Relaxed point defects in AgSnCuZnTe4 (I-4)

Each is one defect in a periodic cell, named by the atoms that it adds and removes. Nearby atoms may have rearranged, and its site needn't be the most stable one. Unless it was free, the lattice is the bulk crystal's, which may come from another functional.

One Cu vacancy (Ag8Cu7Sn8Te32Zn8), relaxed in r2SCAN+rVV10:
63
Lattice="-12.4598 0 0 0 -12.4598 0 18.6897 18.6897 12.3067" pbc="T T T"
Sn -3.121 -9.387 0.029
Sn -9.339 -9.296 0.029
Sn -9.369 -3.106 0.003
Sn -3.091 -3.117 0.003
Ag -6.229 -0.014 0
Ag 0.077 -6.311 0.075
Ag -0.075 0.089 0.074
Te -4.732 -7.798 1.675
Te -1.5 -4.675 1.678
Te -7.753 -4.642 1.682
Te -4.707 -1.582 1.682
Te 1.499 -1.55 1.678
Te -7.73 1.573 1.676
Te 1.486 -7.935 1.785
Te -1.487 1.709 1.784
Zn 3.071 -6.251 3.025
Zn -3.07 0.025 3.025
Zn -3.092 -6.271 3.129
Cu -6.23 -3.112 3.076
Cu 0 -3.113 3.069
Zn 3.091 0.046 3.128
Cu -6.23 3.117 3.085
Te 1.408 1.632 4.369
Te -1.408 4.605 4.369
Te -4.7 -4.635 4.471
Te 1.545 -4.611 4.478
Te -1.544 -1.614 4.479
Te 4.7 -1.588 4.471
Te -4.666 1.618 4.474
Te 4.668 4.617 4.475
Sn 0.046 -0.003 6.124
Ag 3.029 3.043 6.079
Ag -3.03 3.194 6.079
Sn -0.046 6.239 6.124
Ag 3.134 -3.111 6.153
Sn 6.235 0.028 6.15
Sn 6.225 6.209 6.15
Ag 9.325 9.347 6.155
Te 10.861 1.535 7.794
Te 4.6 1.559 7.819
Te 1.598 4.702 7.795
Te 7.859 4.678 7.819
Te 4.636 7.764 7.84
Te 10.838 7.777 7.844
Te 1.623 10.92 7.843
Te 7.823 10.932 7.841
Zn 6.229 3.119 9.23
Zn 12.459 3.118 9.196
Cu 3.112 6.216 9.216
Cu 9.329 6.235 9.244
Zn 12.46 9.349 9.23
Cu 3.132 12.46 9.244
Cu 9.347 12.48 9.216
Zn 6.23 9.348 9.263
Te 4.67 4.748 10.641
Te 10.876 4.712 10.62
Te 14.031 7.727 10.616
Te 10.888 10.971 10.617
Te 7.789 13.949 10.641
Te 14.044 13.985 10.619
Te 7.814 7.75 10.664
Te 4.647 10.947 10.666
Ag 12.461 12.482 12.305
